Relaxed point defects in MgBeTe2 (I-42d)

Each is one defect in a periodic cell, named by the atoms that it adds and removes. Nearby atoms may have rearranged, and its site needn't be the most stable one. Unless it was free, the lattice is the bulk crystal's, which may come from another functional.

Li in place of one Be atom (Be23LiMg24Te48, charge -1), relaxed in r2SCAN+rVV10:
96
Lattice="-9.1936 -9.1936 -5.8421 9.1936 -9.1936 -5.8421 6.1291 -6.1291 11.6842" pbc="T T T"
Te 1.809 -16.864 -10.23
Mg -0.027 -15.337 -8.778
Te 1.625 -19.725 -7.418
Te 1.529 -13.552 -7.303
Te -4.614 -13.529 -7.323
Mg 3.063 -15.337 -5.809
Be -0.006 -12.295 -5.839
Be 6.131 -12.254 -5.834
Mg 3.03 -9.248 -5.838
Mg 9.18 -9.189 -5.823
Te -4.812 -10.739 -4.452
Te 4.835 -19.918 -4.372
Te -1.271 -13.805 -4.366
Te 4.872 -13.783 -4.378
Te 1.244 -10.765 -4.362
Te 7.372 -10.714 -4.382
Te -1.284 -7.676 -4.363
Te 4.802 -7.663 -4.442
Te 1.332 -16.755 -4.266
Be -6.089 -9.25 -2.975
Be 6.076 -9.14 -2.959
Mg 3.054 -18.361 -2.891
Be 0.043 -15.282 -2.868
Be 6.132 -15.313 -2.908
Mg -3.073 -12.274 -2.927
Mg 3.068 -12.269 -2.897
Mg 9.207 -12.252 -2.947
Be -0.013 -9.215 -2.911
Mg -3.086 -6.139 -2.907
Mg 3.05 -6.137 -2.933
Te 7.55 -7.853 -1.564
Te 4.587 -22.719 -1.456
Te -1.531 -16.58 -1.451
Te 7.664 -14.043 -1.464
Te 4.59 -10.451 -1.466
Te -4.611 -7.941 -1.468
Te 1.522 -7.94 -1.463
Te -1.543 -4.336 -1.46
Te 4.613 -16.57 -1.428
Te 1.528 -14.01 -1.384
Te -1.551 -10.469 -1.447
Mg 6.133 -18.385 0.002
Be 3.059 -15.319 0.025
Be 9.186 -15.31 0.007
Mg 6.116 -12.254 0.02
Mg 12.233 -12.259 -0.021
Mg -0.013 -12.23 0.047
Be -3.092 -9.199 0.004
Be 3.072 -9.188 0.005
Li 9.184 -9.196 0.001
Mg -0.012 -6.144 -0.007
Mg 6.122 -6.129 -0.018
Be 3.063 -3.073 -0.022
Te 4.317 -19.914 1.426
Te 1.799 -4.62 1.429
Te 1.783 -16.865 1.462
Te 7.933 -16.862 1.464
Te -1.821 -13.793 1.471
Te 4.317 -13.794 1.479
Te 10.441 -13.789 1.48
Te 1.8 -10.703 1.482
Te -1.814 -7.665 1.462
Te 4.338 -7.667 1.476
Te 7.84 -10.831 1.567
Be 3.058 -18.403 2.908
Be 9.178 -18.407 2.931
Mg -0.015 -15.331 2.919
Mg 6.123 -15.333 2.911
Mg 12.238 -15.318 2.927
Be -3.087 -12.254 2.92
Be 3.06 -12.252 2.932
Mg -0.009 -9.182 2.928
Mg 6.132 -9.219 2.944
Be 3.063 -6.134 2.917
Be 9.121 -12.307 2.967
Te 4.61 -17.152 4.36
Te 10.72 -17.145 4.378
Te 7.623 -13.58 4.438
Te 1.523 -13.529 4.37
Te -1.536 -10.995 4.375
Te 4.566 -10.996 4.422
Te 10.7 -11.004 4.369
Te 1.523 -7.389 4.39
Te 4.59 -4.873 4.388
Mg 3.095 -15.329 5.795
Be -0.011 -12.272 5.837
Be 12.227 -12.253 5.824
Mg 9.184 -9.2 5.824
Be 6.123 -6.136 5.839
Be 6.104 -12.271 5.864
Mg 3.043 -9.189 5.86
Te 1.249 -10.735 7.305
Te 7.38 -10.724 7.302
Te 4.852 -7.655 7.313
Be 6.115 -9.196 8.764
Te 7.64 -7.926 10.227

Li in place of one Be atom (Be23LiMg24Te48, atomic moments summing to 0.6 μB), relaxed in r2SCAN+rVV10:
96
Lattice="-9.1936 -9.1936 -5.8421 9.1936 -9.1936 -5.8421 6.1291 -6.1291 11.6842" pbc="T T T"
Te 1.817 -16.872 -10.245
Mg 0.019 -15.317 -8.817
Te 1.615 -19.705 -7.419
Te -4.608 -13.529 -7.323
Te 1.531 -13.532 -7.311
Mg 3.083 -15.315 -5.84
Be -0.01 -12.293 -5.836
Be 6.136 -12.263 -5.844
Mg 3.04 -9.271 -5.812
Mg 9.19 -9.196 -5.84
Te -4.816 -10.743 -4.454
Te 4.831 -19.922 -4.382
Te -1.275 -13.792 -4.358
Te 4.871 -13.774 -4.372
Te 7.394 -10.729 -4.382
Te -1.281 -7.685 -4.363
Te 4.824 -7.662 -4.412
Te 1.242 -10.775 -4.348
Te 1.346 -16.702 -4.246
Be -6.084 -9.25 -2.981
Be 6.095 -9.209 -2.951
Mg 3.051 -18.397 -2.899
Be 6.126 -15.313 -2.916
Mg -3.083 -12.26 -2.92
Mg 3.063 -12.278 -2.887
Mg 9.229 -12.276 -2.947
Be -0.019 -9.219 -2.905
Mg -3.084 -6.145 -2.92
Mg 3.046 -6.143 -2.916
Be 0.014 -15.268 -2.848
Te 7.546 -7.805 -1.595
Te 4.583 -22.721 -1.454
Te 7.661 -14.039 -1.46
Te 4.603 -10.467 -1.451
Te 1.526 -7.953 -1.462
Te -4.614 -7.942 -1.468
Te -1.543 -4.345 -1.464
Te -1.531 -16.582 -1.438
Te 4.595 -16.571 -1.443
Te 1.527 -14.007 -1.364
Te -1.558 -10.465 -1.443
Mg 6.137 -18.384 -0.01
Be 3.055 -15.332 0.034
Be 9.193 -15.313 -0.003
Mg 6.123 -12.271 0.038
Be -3.092 -9.193 0.006
Be 3.072 -9.196 0.007
Li 9.204 -9.204 0.018
Mg -0.009 -6.149 -0.011
Mg 6.106 -6.114 0.007
Be 3.064 -3.074 -0.02
Mg -0.032 -12.221 0.065
Te 4.316 -19.906 1.427
Te 1.807 -4.627 1.425
Te 1.785 -16.866 1.474
Te 7.931 -16.849 1.458
Te -1.824 -13.793 1.479
Te 4.322 -13.801 1.49
Te 10.442 -13.787 1.469
Te 1.807 -10.709 1.484
Te -1.816 -7.661 1.467
Te 4.342 -7.678 1.473
Te 7.85 -10.821 1.582
Be 3.06 -18.403 2.917
Be 9.184 -18.396 2.916
Mg -0.019 -15.327 2.929
Mg 6.13 -15.341 2.928
Mg 12.244 -15.321 2.918
Be -3.091 -12.256 2.923
Be 3.059 -12.254 2.94
Mg -0.006 -9.177 2.927
Be 3.068 -6.135 2.913
Be 9.129 -12.33 2.97
Mg 6.121 -9.219 2.963
Te 4.609 -17.152 4.368
Te 10.726 -17.134 4.38
Te 1.523 -13.525 4.373
Te -1.538 -10.992 4.368
Te 4.576 -11.004 4.425
Te 10.697 -11.012 4.384
Te 1.53 -7.386 4.383
Te 4.594 -4.881 4.382
Te 7.642 -13.585 4.455
Mg 3.089 -15.324 5.797
Be -0.007 -12.264 5.832
Be 12.247 -12.27 5.837
Mg 9.182 -9.205 5.848
Be 6.119 -6.134 5.849
Mg 3.041 -3.076 5.804
Be 6.109 -12.279 5.874
Mg 3.046 -9.192 5.856
Te 1.252 -10.734 7.305
Te 7.381 -10.733 7.312
Te 4.849 -7.663 7.309
Be 6.114 -9.197 8.766
Te 7.644 -7.937 10.226

Cl in place of one Te atom (Be12ClMg12Te23, charge -3), relaxed in r2SCAN+rVV10:
48
Lattice="3.0645 -9.1936 -5.8421 3.0645 9.1936 -5.8421 9.1936 -3.0645 5.8421" pbc="T T T"
Mg 6.459 0.063 -11.068
Mg 6.317 -2.533 -9.062
Be 7.343 0.318 -8.631
Te 4.715 -4.516 -7.612
Te 4.517 1.192 -7.221
Te 7.544 -1.376 -6.916
Mg 8.498 1.982 -6.899
Be 6.213 -5.756 -6.142
Mg 3.082 -3.124 -5.84
Mg 9.378 -3.065 -5.793
Mg 3.067 3.081 -5.827
Be 5.936 -0.076 -5.624
Cl 5.022 -6.965 -5.108
Te 13.316 -4.546 -4.512
Te 7.481 -4.527 -4.383
Te 7.341 1.521 -4.374
Te 4.872 4.667 -4.43
Te 11.05 -1.474 -4.306
Te 4.699 -1.574 -4.187
Mg 3.422 -6.51 -3.028
Be 6.14 3.142 -2.999
Be 6.136 -3.092 -2.859
Be 12.192 -3.115 -2.866
Mg 9.169 0.03 -2.929
Mg 9.135 -6.176 -2.833
Mg 2.962 0.062 -2.788
Te 7.701 4.374 -1.555
Te 4.701 -4.443 -1.461
Te 10.733 1.805 -1.462
Te 4.646 1.891 -1.51
Te 7.948 -8.129 -1.436
Te 10.685 -4.369 -1.405
Te 7.667 -1.774 -1.418
Te 11 -10.541 -1.291
Te 1.535 -1.754 -1.3
Be 3.236 -3.099 -0.048
Be 9.101 3.027 -0.039
Be 9.436 -9.19 0.091
Be 9.154 -3.121 0.09
Mg 6.016 -0.042 0.054
Te 7.922 -4.731 1.407
Te 7.854 1.511 1.444
Te 4.322 -1.579 1.504
Te 10.45 -1.497 1.481
Te 10.687 -7.759 1.643
Be 9.273 -6.064 2.944
Mg 6.317 -2.999 2.856
Be 9.223 0.068 2.97

Cl in place of one Te atom (Be12ClMg12Te23, charge -2, atomic moments summing to 0.3 μB), loosely relaxed in r2SCAN+rVV10:
48
Lattice="3.0645 -9.1936 -5.8421 3.0645 9.1936 -5.8421 9.1936 -3.0645 5.8421" pbc="T T T"
Mg 6.184 -2.933 -8.93
Be 9.24 -0.354 -8.483
Te 4.483 -4.636 -7.602
Te 4.78 1.32 -7.453
Te 7.717 -1.568 -7.042
Mg 3.957 -8.227 -5.924
Be 6.128 -0.038 -5.887
Mg 3.172 3.018 -5.928
Be 4.943 -5.872 -5.597
Mg 9.183 -3.361 -5.586
Te 13.67 -4.415 -4.554
Te 7.124 -4.797 -4.361
Te 11.014 -1.577 -4.376
Te 4.813 -1.547 -4.429
Te 7.449 1.502 -4.423
Te 4.909 4.581 -4.411
Cl 4.821 -8.457 -3.62
Mg 3.478 -6.102 -3.522
Mg 9.095 -6.153 -2.961
Be 12.393 -3.082 -2.968
Be 6.097 -3.096 -2.938
Mg 3.097 0.049 -2.942
Mg 9.238 -0.005 -2.924
Be 6.164 2.981 -2.932
Te 4.55 -4.358 -1.506
Te 10.71 -4.334 -1.535
Te 7.639 -1.788 -1.498
Te 4.573 1.849 -1.521
Te 7.691 4.329 -1.478
Te 10.781 -10.392 -1.443
Te 7.661 -7.982 -1.42
Te 1.533 -1.639 -1.358
Te 10.759 1.816 -1.435
Be 9.207 -3.051 -0.062
Mg 6.048 0.047 -0.122
Be 9.223 -9.163 0.043
Mg 12.198 -6.171 -0.029
Mg 6.128 -6.107 -0.034
Be 3.061 -3.06 -0.027
Be 9.266 3.152 0.024
Te 7.847 1.589 1.343
Te 7.93 -4.564 1.445
Te 10.461 -1.496 1.392
Te 10.409 -7.599 1.539
Te 4.397 -1.578 1.483
Be 9.094 0.099 2.804
Be 9.198 -6.036 2.98
Mg 6.207 -3.037 2.993

Cl in place of one Te atom (Be24ClMg24Te47, charge +1), relaxed in r2SCAN+rVV10:
96
Lattice="-9.1936 -9.1936 -5.8421 9.1936 -9.1936 -5.8421 6.1291 -6.1291 11.6842" pbc="T T T"
Cl 1.599 -16.605 -10.465
Mg 0.047 -15.323 -8.871
Te 1.496 -19.705 -7.275
Te 1.522 -13.569 -7.32
Te -4.599 -13.53 -7.286
Be -0.004 -18.37 -5.807
Mg 3.045 -15.301 -5.772
Be -0.016 -12.285 -5.842
Be 6.145 -12.242 -5.843
Mg 3.053 -9.189 -5.833
Te 4.848 -19.916 -4.379
Te 1.264 -16.864 -4.352
Te -1.268 -13.817 -4.381
Te 4.884 -13.766 -4.369
Te -4.861 -10.73 -4.376
Te 1.26 -10.749 -4.39
Te 7.443 -10.693 -4.395
Te -1.255 -7.665 -4.361
Te 4.867 -7.667 -4.369
Mg 3.063 -18.391 -2.888
Be -0.011 -15.332 -2.898
Be 6.126 -15.314 -2.905
Mg -3.037 -12.295 -2.9
Mg 3.064 -12.252 -2.904
Mg 9.166 -12.315 -2.943
Be 0.004 -9.216 -2.913
Be 6.15 -9.193 -2.924
Mg -3.058 -6.135 -2.936
Mg 3.06 -6.137 -2.911
Be -5.837 -9.593 -2.546
Te 4.579 -16.564 -1.454
Te 1.522 -14.055 -1.451
Te 4.62 -10.457 -1.462
Te 1.537 -7.95 -1.459
Te 7.741 -7.919 -1.522
Te -1.542 -4.335 -1.458
Te 4.601 -22.709 -1.447
Te -1.544 -16.599 -1.444
Te 7.645 -14.059 -1.427
Te -1.542 -10.463 -1.45
Te -4.603 -7.914 -1.415
Mg 6.173 -24.431 0.018
Mg 6.105 -18.349 0
Be 3.049 -15.312 0.018
Be 9.187 -15.331 0.02
Mg -0.006 -12.262 0.011
Mg 6.1 -12.264 0.036
Be -3.042 -9.201 0.038
Be 3.077 -9.205 0.004
Mg 6.151 -6.153 -0.026
Mg -0.002 -6.148 -0.015
Be 3.049 -3.1 0.023
Mg 12.258 -12.318 0.054
Te 4.326 -19.919 1.453
Te 1.803 -16.871 1.463
Te 7.915 -16.856 1.484
Te -1.815 -13.798 1.461
Te 4.291 -13.788 1.51
Te 10.441 -13.807 1.502
Te 1.797 -10.732 1.469
Te 7.916 -10.718 1.469
Te -1.801 -7.654 1.478
Te 4.346 -7.671 1.455
Te 1.794 -4.629 1.467
Be 3.061 -18.391 2.939
Be 9.174 -18.392 2.939
Mg -0.008 -15.342 2.891
Mg 6.118 -15.314 2.946
Mg 12.254 -15.34 2.949
Be -3.081 -12.259 2.906
Be 9.178 -12.25 2.941
Mg 0.022 -9.175 2.914
Be 3.072 -6.155 2.93
Be 3.012 -12.26 2.973
Mg 6.107 -9.208 2.951
Te 4.583 -17.125 4.401
Te 10.712 -17.132 4.395
Te 1.439 -13.544 4.445
Te 7.647 -13.507 4.403
Te -1.572 -10.955 4.353
Te 4.561 -10.998 4.418
Te 10.72 -10.996 4.395
Te 1.534 -7.403 4.409
Te 4.59 -4.878 4.387
Be -0.126 -12.226 5.823
Mg 3.082 -15.294 5.851
Be 12.242 -12.26 5.851
Be 6.119 -12.242 5.869
Mg 3.018 -9.226 5.885
Mg 9.184 -9.201 5.855
Be 6.114 -6.147 5.851
Te 1.181 -10.795 7.331
Te 7.387 -10.711 7.339
Te 4.842 -7.674 7.317
Be 6.121 -9.172 8.795
Te 7.665 -7.893 10.282

Cl in place of one Te atom (Be24ClMg24Te47, charge -1), relaxed in r2SCAN+rVV10:
96
Lattice="-9.1936 -9.1936 -5.8421 9.1936 -9.1936 -5.8421 6.1291 -6.1291 11.6842" pbc="T T T"
Mg 0.564 -15.359 -9.57
Te -1.297 -17.047 -7.533
Te 1.464 -13.613 -7.408
Te -4.598 -13.555 -7.319
Mg -2.953 -15.408 -6.01
Mg 3.038 -15.312 -5.875
Be -0.027 -12.326 -5.903
Be 6.177 -12.201 -5.839
Te 7.532 -10.616 -4.493
Te 4.836 -19.919 -4.412
Te 1.27 -16.878 -4.399
Te -1.258 -13.864 -4.418
Te 4.865 -13.755 -4.415
Te 1.238 -10.761 -4.429
Te -1.32 -7.676 -4.368
Te 4.892 -7.663 -4.403
Te -4.772 -10.892 -4.313
Cl -7.214 -8.473 -3.824
Mg 9.161 -12.256 -2.962
Be 6.258 -9.172 -2.96
Mg 3.053 -18.397 -2.926
Be 0.009 -15.357 -2.936
Be 6.105 -15.289 -2.941
Mg -2.975 -12.368 -2.866
Mg 3.07 -12.232 -2.938
Be -0.014 -9.224 -2.946
Mg -3.18 -6.153 -2.947
Mg 3.075 -6.149 -2.949
Be -6.057 -9.617 -2.661
Te 4.629 -22.7 -1.454
Te -1.539 -16.622 -1.468
Te 4.556 -16.55 -1.489
Te 1.52 -14.039 -1.477
Te 7.634 -14.045 -1.46
Te 4.659 -10.443 -1.508
Te 1.539 -7.961 -1.492
Te -1.581 -4.334 -1.505
Te -1.519 -10.474 -1.442
Te -4.63 -8.008 -1.431
Te 10.708 -10.718 -1.246
Mg -0.002 -6.119 -0.078
Be 3.084 -21.423 -0.01
Mg 6.055 -18.371 -0.039
Be 3.035 -15.304 0.003
Be 9.15 -15.346 0.001
Mg -0.003 -12.272 0.033
Mg 6.077 -12.271 0.029
Be -3.055 -9.191 0.007
Be 3.11 -9.21 -0.033
Be 9.169 -9.19 -0.048
Be 3.078 -3.098 0.012
Mg 12.277 -12.445 0.158
Te 1.822 -10.731 1.449
Te -1.812 -7.597 1.41
Te 4.375 -7.649 1.395
Te 1.784 -4.633 1.449
Te 4.334 -19.927 1.474
Te 1.777 -16.853 1.452
Te 7.871 -16.868 1.462
Te -1.822 -13.811 1.459
Te 4.261 -13.785 1.523
Te 7.876 -10.712 1.458
Te 10.395 -13.886 1.559
Mg 0.037 -9.101 2.802
Be 3.058 -18.399 2.904
Be 9.148 -18.404 2.949
Mg -0.008 -15.331 2.938
Mg 6.094 -15.33 2.942
Be -3.106 -12.221 2.881
Be 9.143 -12.25 2.929
Mg 6.068 -9.218 2.944
Be 3.075 -6.16 2.898
Mg 12.277 -15.35 3.004
Be 2.937 -12.289 3.026
Te -1.601 -10.805 4.173
Te 4.544 -17.116 4.399
Te 10.695 -17.137 4.405
Te 7.611 -13.504 4.41
Te 4.516 -11 4.435
Te 10.704 -10.999 4.37
Te 1.535 -7.402 4.392
Te 4.597 -4.921 4.393
Te 1.293 -13.477 4.53
Mg 2.957 -15.304 5.849
Mg 9.181 -15.31 5.847
Be 6.123 -6.175 5.849
Be 6.076 -12.246 5.887
Be -0.593 -12.132 5.91
Mg 2.959 -9.24 5.932
Mg 9.18 -9.214 5.853
Mg -2.707 -14.901 5.985
Te 1.079 -10.794 7.296
Te 7.374 -10.712 7.345
Te 4.835 -7.678 7.317
Be 6.123 -9.144 8.819
Te 7.651 -7.858 10.32

Cl in place of one Te atom (Be24ClMg24Te47, atomic moments summing to 0.3 μB), relaxed in r2SCAN+rVV10:
96
Lattice="-9.1936 -9.1936 -5.8421 9.1936 -9.1936 -5.8421 6.1291 -6.1291 11.6842" pbc="T T T"
Cl 1.618 -16.591 -10.469
Mg 0.073 -15.332 -8.874
Te 1.402 -19.627 -7.345
Te 1.532 -13.566 -7.318
Te -4.594 -13.528 -7.323
Be 6.147 -12.236 -5.858
Be -0.031 -18.345 -5.83
Mg -3.035 -15.283 -5.837
Mg 3.085 -15.349 -5.831
Be -0.026 -12.297 -5.831
Te -4.897 -10.679 -4.5
Te 4.873 -19.892 -4.361
Te 1.254 -16.835 -4.374
Te 4.879 -13.77 -4.391
Te 1.271 -10.743 -4.405
Te 7.444 -10.693 -4.402
Te -1.248 -7.665 -4.384
Te 4.87 -7.665 -4.394
Te -1.324 -13.733 -4.316
Mg 3.06 -18.38 -2.923
Be -0.027 -15.296 -2.923
Be 6.136 -15.295 -2.905
Mg 3.065 -12.258 -2.922
Mg 9.179 -12.302 -2.935
Be 0.009 -9.212 -2.924
Be 6.151 -9.181 -2.934
Mg -3.082 -6.189 -2.911
Mg 3.07 -6.138 -2.931
Mg -3.224 -12.148 -2.836
Be -5.524 -10.055 -2.249
Te 4.578 -16.555 -1.468
Te 1.523 -14.05 -1.456
Te 4.621 -10.456 -1.477
Te 1.542 -7.935 -1.472
Te 7.7 -7.87 -1.519
Te -1.548 -4.347 -1.471
Te 4.625 -22.718 -1.441
Te -1.518 -16.597 -1.446
Te 7.655 -14.048 -1.427
Te -1.523 -10.441 -1.45
Te -4.581 -7.983 -1.417
Mg -6.023 -12.137 -0.183
Be 3.072 -21.449 -0.004
Mg 6.124 -18.329 -0.012
Be 3.055 -15.303 0.01
Be 9.236 -15.286 0.018
Mg -0.016 -12.255 -0.004
Mg 6.118 -12.249 0.031
Be 3.079 -9.201 -0.016
Mg 0.011 -6.13 -0.012
Be 3.066 -3.093 -0.014
Be -3.013 -9.165 0.054
Te 4.356 -19.915 1.44
Te 10.537 -13.717 1.406
Te 4.352 -7.672 1.427
Te 1.809 -16.862 1.458
Te 7.951 -16.836 1.461
Te -1.813 -13.794 1.459
Te 4.305 -13.78 1.497
Te 1.801 -10.725 1.454
Te 7.918 -10.7 1.469
Te -1.765 -7.626 1.501
Te 1.815 -4.614 1.463
Be 3.079 -18.392 2.92
Be 9.185 -18.389 2.926
Mg -0.006 -15.336 2.9
Mg 6.142 -15.313 2.924
Mg 12.254 -15.292 2.902
Be -3.079 -12.244 2.911
Be 9.225 -12.25 2.891
Mg 0.033 -9.169 2.916
Mg 6.116 -9.189 2.943
Be 3.082 -6.167 2.911
Be 3.022 -12.248 2.955
Te 4.612 -17.131 4.373
Te 10.734 -17.119 4.36
Te 1.458 -13.522 4.427
Te 7.678 -13.502 4.367
Te 4.574 -10.991 4.403
Te 10.738 -10.993 4.382
Te -1.554 -10.946 4.353
Te 1.546 -7.398 4.398
Te 4.607 -4.943 4.376
Mg 3.092 -15.308 5.821
Mg 9.194 -15.323 5.824
Be -0.115 -12.223 5.824
Be 6.136 -12.248 5.845
Mg 9.201 -9.205 5.844
Mg -2.989 -15.243 5.882
Mg 3.028 -9.222 5.876
Be 6.128 -6.164 5.85
Te 1.197 -10.804 7.336
Te 7.392 -10.711 7.321
Te 4.842 -7.678 7.312
Be 6.108 -9.182 8.781
Te 7.649 -7.904 10.255

Cl in place of one Te atom (Be12ClMg12Te23, charge +1), relaxed in HSE06:
48
Lattice="3.0645 -9.1936 -5.8421 3.0645 9.1936 -5.8421 9.1936 -3.0645 5.8421" pbc="T T T"
Mg 6.114 -3.066 -8.83
Be 9.492 -0.414 -8.388
Te 4.543 -4.817 -7.356
Te 4.663 1.267 -7.373
Te 7.632 -1.315 -7.259
Mg 3.083 -9.096 -5.87
Be 5.988 -6.079 -5.887
Mg 9.164 -3.138 -5.766
Be 6.118 0.023 -5.819
Be 12.269 0.008 -5.814
Mg 9.143 3.07 -5.78
Be 6.098 6.096 -5.84
Cl 4.632 -7.368 -4.671
Te 7.281 -4.66 -4.356
Te 13.546 -4.539 -4.419
Te 4.848 -1.528 -4.403
Te 10.988 -1.523 -4.386
Te 4.855 4.579 -4.388
Te 7.345 1.53 -4.332
Mg 3.098 -6.111 -3.016
Mg 9.188 -6.132 -2.951
Mg 3.041 0.007 -2.96
Be 6.091 -3.055 -2.922
Be 12.265 -3.049 -2.947
Mg 9.188 0.004 -2.905
Be 6.071 3.065 -2.884
Mg 9.213 6.103 -2.907
Te 10.718 -10.412 -1.48
Te 4.576 -4.342 -1.472
Te 10.702 -4.293 -1.507
Te 7.625 -1.803 -1.47
Te 10.734 1.824 -1.47
Te 7.633 4.326 -1.456
Te 7.656 -7.919 -1.42
Te 1.535 -1.765 -1.424
Te 4.498 1.81 -1.416
Mg 12.274 -0.012 -0.054
Mg 12.217 -6.085 -0.034
Be 9.176 -3.05 -0.029
Mg 6.134 0.042 -0.014
Be 9.212 3.094 -0.029
Te 7.943 -4.594 1.447
Te 10.441 -1.518 1.422
Te 7.943 1.569 1.43
Te 10.456 -7.636 1.465
Te 4.33 -1.54 1.451
Be 9.191 -6.098 2.938
Be 9.179 0.02 2.87

Cl in place of one Te atom (Be12ClMg12Te23, atomic moments summing to 0.3 μB), relaxed in HSE06:
48
Lattice="3.0645 -9.1936 -5.8421 3.0645 9.1936 -5.8421 9.1936 -3.0645 5.8421" pbc="T T T"
Mg 6.116 -3.059 -8.83
Be 9.779 -0.843 -8.103
Te 4.543 -4.807 -7.36
Te 4.624 1.285 -7.368
Te 7.535 -1.246 -7.322
Mg 9.269 -2.966 -6.012
Be 6.009 -6.042 -5.88
Mg 3.101 -9.103 -5.838
Be 6.08 0.028 -5.832
Mg 9.196 3.045 -5.791
Cl 4.646 -7.33 -4.681
Te 7.361 -4.587 -4.441
Te 13.523 -4.545 -4.414
Te 4.832 -1.516 -4.388
Te 11.003 -1.506 -4.373
Te 7.344 1.522 -4.359
Te 4.868 4.587 -4.402
Mg 3.107 -6.121 -3.016
Be 6.123 -3.067 -2.962
Mg 9.13 -6.143 -2.947
Be 12.232 -3.05 -2.933
Mg 3.025 0.004 -2.94
Mg 9.185 -0.003 -2.923
Be 6.07 3.048 -2.908
Mg 9.027 6.234 -2.822
Te 4.619 -4.372 -1.502
Te 10.675 -4.308 -1.49
Te 7.634 -1.802 -1.479
Te 10.721 1.818 -1.467
Te 7.638 4.249 -1.467
Te 10.738 -10.416 -1.441
Te 7.673 -7.977 -1.408
Te 1.523 -1.775 -1.422
Te 4.488 1.822 -1.432
Mg 12.214 -6.081 -0.027
Be 3.072 -3.113 -0.038
Be 9.147 -3.063 -0.001
Mg 6.127 0.041 -0.04
Mg 12.261 0.002 -0.046
Be 9.198 3.065 -0.014
Be 9.228 -9.153 0.052
Te 4.301 -1.508 1.346
Te 10.435 -1.516 1.431
Te 10.467 -7.605 1.5
Te 7.87 -4.534 1.512
Te 7.923 1.556 1.451
Be 9.156 -6.067 2.937
Be 9.168 0.011 2.894

Cl in place of one Te atom (Be12ClMg12Te23, charge -1), relaxed in HSE06:
48
Lattice="3.0645 -9.1936 -5.8421 3.0645 9.1936 -5.8421 9.1936 -3.0645 5.8421" pbc="T T T"
Mg 6.152 -2.928 -8.893
Be 9.311 -0.405 -8.511
Te 4.497 -4.639 -7.527
Te 4.822 1.335 -7.501
Te 7.69 -1.472 -7.077
Mg 3.181 3.019 -5.998
Be 6.117 0.017 -5.871
Be 6.146 6.084 -5.863
Be 5.567 -5.967 -5.822
Mg 9.135 3.067 -5.846
Mg 3.439 -8.708 -5.723
Mg 9.206 -3.221 -5.61
Te 13.628 -4.408 -4.526
Te 4.797 -1.486 -4.41
Te 11.034 -1.493 -4.365
Te 4.849 4.59 -4.4
Te 7.187 -4.682 -4.347
Te 7.326 1.548 -4.326
Cl 5.109 -8.449 -3.847
Mg 3.658 -6.121 -3.751
Be 12.367 -3.003 -2.956
Mg 9.098 -6.146 -2.923
Be 6.061 -3.04 -2.917
Mg 9.192 0.031 -2.924
Mg 3.016 0.053 -2.949
Be 6.007 3.063 -2.847
Mg 9.306 6.064 -2.847
Te 4.542 -4.389 -1.556
Te 10.692 -4.249 -1.568
Te 10.775 -10.387 -1.488
Te 7.595 -1.748 -1.481
Te 10.757 1.839 -1.473
Te 7.652 -7.998 -1.397
Te 1.54 -1.7 -1.376
Te 4.346 1.89 -1.35
Te 7.631 4.322 -1.441
Mg 12.165 -6.053 -0.064
Be 9.175 -3.008 -0.063
Be 9.257 -9.14 0.032
Mg 6.006 0.063 -0.022
Be 9.247 3.136 -0.019
Te 7.969 -4.599 1.409
Te 10.451 -1.461 1.368
Te 7.88 1.611 1.378
Te 10.501 -7.612 1.504
Te 4.434 -1.694 1.496
Be 9.14 0.091 2.819
Be 9.235 -6.062 2.941

Cl in place of one Te atom (Be12ClMg12Te23, charge -2, atomic moments summing to 0.3 μB), relaxed in HSE06:
48
Lattice="3.0645 -9.1936 -5.8421 3.0645 9.1936 -5.8421 9.1936 -3.0645 5.8421" pbc="T T T"
Mg 6.16 -2.933 -8.927
Be 9.274 -0.363 -8.49
Te 4.492 -4.669 -7.579
Te 4.776 1.292 -7.461
Te 7.719 -1.554 -7.059
Mg 3.972 -8.18 -5.975
Be 6.148 -0.043 -5.888
Mg 3.182 3.017 -5.947
Be 12.282 0.025 -5.789
Be 5.014 -5.823 -5.572
Mg 9.17 -3.355 -5.595
Te 13.626 -4.441 -4.546
Te 7.107 -4.795 -4.362
Te 11.028 -1.585 -4.369
Te 4.841 -1.55 -4.432
Te 7.439 1.506 -4.431
Te 4.908 4.584 -4.412
Cl 4.907 -8.421 -3.631
Mg 3.437 -6.069 -3.516
Be 12.365 -3.105 -2.953
Mg 3.096 0.04 -2.959
Mg 9.092 -6.16 -2.948
Be 6.099 -3.095 -2.933
Mg 9.246 0.005 -2.934
Be 6.156 2.989 -2.949
Mg 9.263 6.141 -2.84
Te 4.545 -4.338 -1.501
Te 10.707 -4.333 -1.513
Te 7.653 -1.799 -1.509
Te 4.573 1.842 -1.527
Te 7.678 4.304 -1.472
Te 10.761 -10.381 -1.444
Te 7.666 -8.002 -1.402
Te 1.533 -1.641 -1.369
Te 10.752 1.834 -1.433
Be 9.203 -3.043 -0.053
Mg 6.055 0.038 -0.133
Mg 12.21 -6.186 -0.013
Mg 6.121 -6.102 -0.045
Be 3.068 -3.051 -0.022
Be 9.241 3.131 0.029
Te 7.932 -4.561 1.445
Te 10.452 -1.482 1.393
Te 7.846 1.574 1.354
Te 10.384 -7.588 1.538
Te 4.402 -1.593 1.478
Be 9.088 0.081 2.818
Be 9.184 -6.021 2.982
